Relaxed point defects in Ba2Sb2S5 (Pca21)

Each is one defect in a periodic cell, named by the atoms that it adds and removes. Nearby atoms may have rearranged, and its site needn't be the most stable one. Unless it was free, the lattice is the bulk crystal's, which may come from another functional.

S in place of one Sb atom (Ba16S41Sb15, charge -3), loosely relaxed in r2SCAN+rVV10:
72
Lattice="0 9.3036 0 0 0 12.2001 18.1248 0 0" pbc="T T T"
Ba 10.19 0.195 0.127
Ba 1.648 4.185 0.114
Ba 10.402 4.744 0.194
Sb 13.376 6.894 0.948
S 13.638 4.523 1.163
S 14.194 0.684 1.389
S 5.127 8.7 1.418
S 5.638 4.957 1.577
S 3.842 2.735 1.765
Sb 6.399 1.456 1.923
S 2.086 1.636 1.987
S 2.315 6.815 2.017
Sb 15.859 8.107 1.98
S 11.105 2.485 2.186
S 11.353 7.246 2.164
Sb 15.814 2.443 2.368
Sb 6.892 6.849 2.405
S 17.471 0.558 2.782
S 8.562 0.03 2.974
Sb 0.202 6.581 3.143
S 0.144 4.19 3.204
Sb 8.934 2.751 3.318
S 9.104 5.299 3.476
Ba 3.533 4.67 4.132
Ba 12.132 0.29 4.248
Ba 12.177 4.776 4.23
Ba 3.299 9.147 4.211
S 14.816 2.404 4.584
S 5.843 7.011 4.651
S 14.61 7.081 4.769
S 5.61 2.21 4.947
S 0.967 6.948 5.422
S 9.956 2.48 5.555
S 1.222 1.921 5.824
S 10.373 7.441 6.016
Ba 16.874 9.302 6.025
Ba 7.769 0.017 6.104
Ba 16.865 4.509 6.178
Ba 7.656 4.746 6.328
Sb 13.769 6.863 7.059
Sb 4.714 2.441 7.214
S 13.578 4.482 7.229
S 4.551 4.826 7.314
S 12.91 0.768 7.409
S 3.914 8.542 7.478
Sb 2.217 1.119 8.095
Sb 11.322 8.208 8.14
S 15.91 2.182 8.213
S 6.886 7.097 8.337
S 15.807 7.172 8.262
S 6.757 2.098 8.388
Sb 2.389 6.725 8.415
Sb 11.359 2.538 8.476
S 0.616 8.512 8.877
S 9.692 0.683 8.968
Sb 17.988 2.441 9.422
S 0.013 4.839 9.354
S 9.045 4.382 9.453
Sb 8.951 6.795 9.499
Ba 14.97 4.692 10.321
Ba 14.758 0.173 10.378
Ba 5.638 9.121 10.464
S 3.339 1.994 10.569
Ba 5.815 4.391 10.6
S 12.363 2.475 10.698
S 3.358 6.642 10.667
S 12.479 7.043 10.877
S 17.062 2.239 11.653
S 8.142 7.069 11.763
S 7.542 1.944 11.988
S 16.706 7.421 11.987
Ba 1.426 8.991 11.972

S in place of one Sb atom (Ba16S41Sb15, charge -5), loosely relaxed in r2SCAN+rVV10:
72
Lattice="0 9.3036 0 0 0 12.2001 18.1248 0 0" pbc="T T T"
Ba 10.46 9.255 0.089
Ba 10.437 4.406 0.257
Sb 4.303 2.507 0.917
S 4.602 4.896 1.073
Sb 13.554 6.623 1.171
S 13.541 4.186 1.322
S 5.018 8.733 1.313
S 14.342 0.119 1.603
Sb 7.065 1.49 1.802
S 2.322 7.387 1.958
S 2.216 2.405 2.1
Sb 16.314 7.714 2.082
S 11.468 7.03 2.306
Sb 6.529 7.062 2.301
S 11.084 2.099 2.389
S 0.61 6.272 2.512
Sb 16.036 2.332 2.661
S 8.374 8.82 2.708
S 17.678 0.352 2.916
S 9.056 4.947 3.303
Sb 8.967 2.543 3.536
S 17.649 3.897 3.575
Ba 2.888 4.936 4.096
Ba 3.069 9.297 4.219
Ba 12.45 0.066 4.342
Ba 12.245 4.496 4.315
S 5.649 7.084 4.569
S 5.567 2.373 4.658
S 14.808 2.133 4.797
S 14.686 6.911 4.88
S 1.08 7.008 5.74
S 1.174 2.001 6.006
Ba 7.941 0.236 6.058
S 10.403 2.472 6.051
S 10.353 7.427 6.055
Ba 16.908 9.174 6.126
Ba 7.709 4.806 6.192
Ba 16.696 4.566 6.322
Sb 4.642 2.565 6.903
S 4.469 4.941 7.121
Sb 13.759 6.815 7.144
S 3.848 8.699 7.338
S 13.527 4.442 7.394
S 12.992 0.677 7.61
Sb 2.219 1.208 8.084
Sb 2.223 6.876 8.118
S 6.638 2.245 8.198
S 6.914 7.207 8.19
Sb 11.323 8.182 8.212
S 15.918 2.124 8.369
S 15.73 7.169 8.421
Sb 11.383 2.495 8.468
S 0.611 8.714 8.889
S 9.672 0.636 8.985
S 8.999 4.395 9.331
S 18.053 4.92 9.307
Sb 17.971 2.537 9.543
Sb 8.927 6.779 9.47
Ba 5.728 4.799 10.234
Ba 5.685 9.222 10.355
Ba 14.859 4.553 10.468
S 3.406 7.085 10.547
Ba 14.76 0.13 10.632
S 3.406 2.406 10.779
S 12.382 2.185 10.961
S 12.551 6.879 11.075
S 8.009 6.966 11.689
S 7.905 1.944 11.771
S 17.082 2.421 11.799
S 16.922 7.414 11.913
Ba 1.319 0.113 12.107
Ba 1.524 5.036 12.115

S in place of one Sb atom (Ba16S41Sb15, charge -2, atomic moments summing to 0.7 μB), loosely relaxed in r2SCAN+rVV10:
72
Lattice="0 9.3036 0 0 0 12.2001 18.1248 0 0" pbc="T T T"
Ba 10.21 0.17 0.091
Ba 1.501 4.297 0.094
Ba 10.443 4.734 0.186
Sb 13.401 6.907 0.973
S 13.642 4.532 1.176
S 3.917 2.742 1.292
S 14.238 0.709 1.387
S 5.135 8.672 1.418
S 5.63 4.912 1.625
Sb 6.495 1.415 1.944
Sb 15.889 8.137 1.989
S 2.267 1.78 2.105
S 2.298 6.805 2.069
S 11.109 2.437 2.182
S 11.368 7.263 2.176
Sb 15.843 2.47 2.377
Sb 6.842 6.888 2.397
S 17.534 0.597 2.787
S 8.479 9.282 2.894
Sb 0.187 6.593 3.216
Sb 8.976 2.792 3.335
S 0.102 4.197 3.257
S 9.132 5.27 3.472
Ba 3.482 4.464 4.001
Ba 12.195 4.766 4.238
Ba 12.201 0.287 4.259
Ba 3.32 9 4.275
S 14.842 2.406 4.593
S 5.844 6.97 4.653
S 14.631 7.071 4.778
S 5.562 2.135 4.89
S 0.944 6.944 5.491
S 9.946 2.426 5.561
S 1.295 1.864 5.885
Ba 16.872 0.009 6.036
S 10.372 7.449 5.999
Ba 7.744 9.292 6.087
Ba 16.805 4.556 6.218
Ba 7.654 4.74 6.323
Sb 13.782 6.875 7.069
Sb 4.681 2.443 7.165
S 13.565 4.496 7.245
S 4.49 4.817 7.174
S 12.917 0.763 7.424
S 3.917 8.519 7.528
Sb 2.251 1.075 8.147
Sb 11.319 8.209 8.129
S 15.9 2.194 8.216
S 6.724 2.128 8.349
S 6.871 7.058 8.35
S 15.816 7.179 8.281
Sb 11.357 2.533 8.479
Sb 2.378 6.688 8.466
S 0.644 8.52 8.944
S 9.68 0.678 8.952
Sb 17.989 2.45 9.393
S 18.12 4.853 9.365
S 9.056 4.37 9.459
Sb 8.952 6.78 9.499
Ba 14.943 4.689 10.324
Ba 14.781 0.174 10.385
Ba 5.655 9.111 10.448
S 3.27 1.965 10.573
Ba 5.89 4.432 10.635
S 12.363 2.469 10.699
S 3.338 6.66 10.72
S 12.5 7.054 10.899
S 17.115 2.218 11.643
S 8.126 7.031 11.764
S 7.558 1.928 11.975
S 16.754 7.41 12.013
Ba 1.431 9.05 12.096
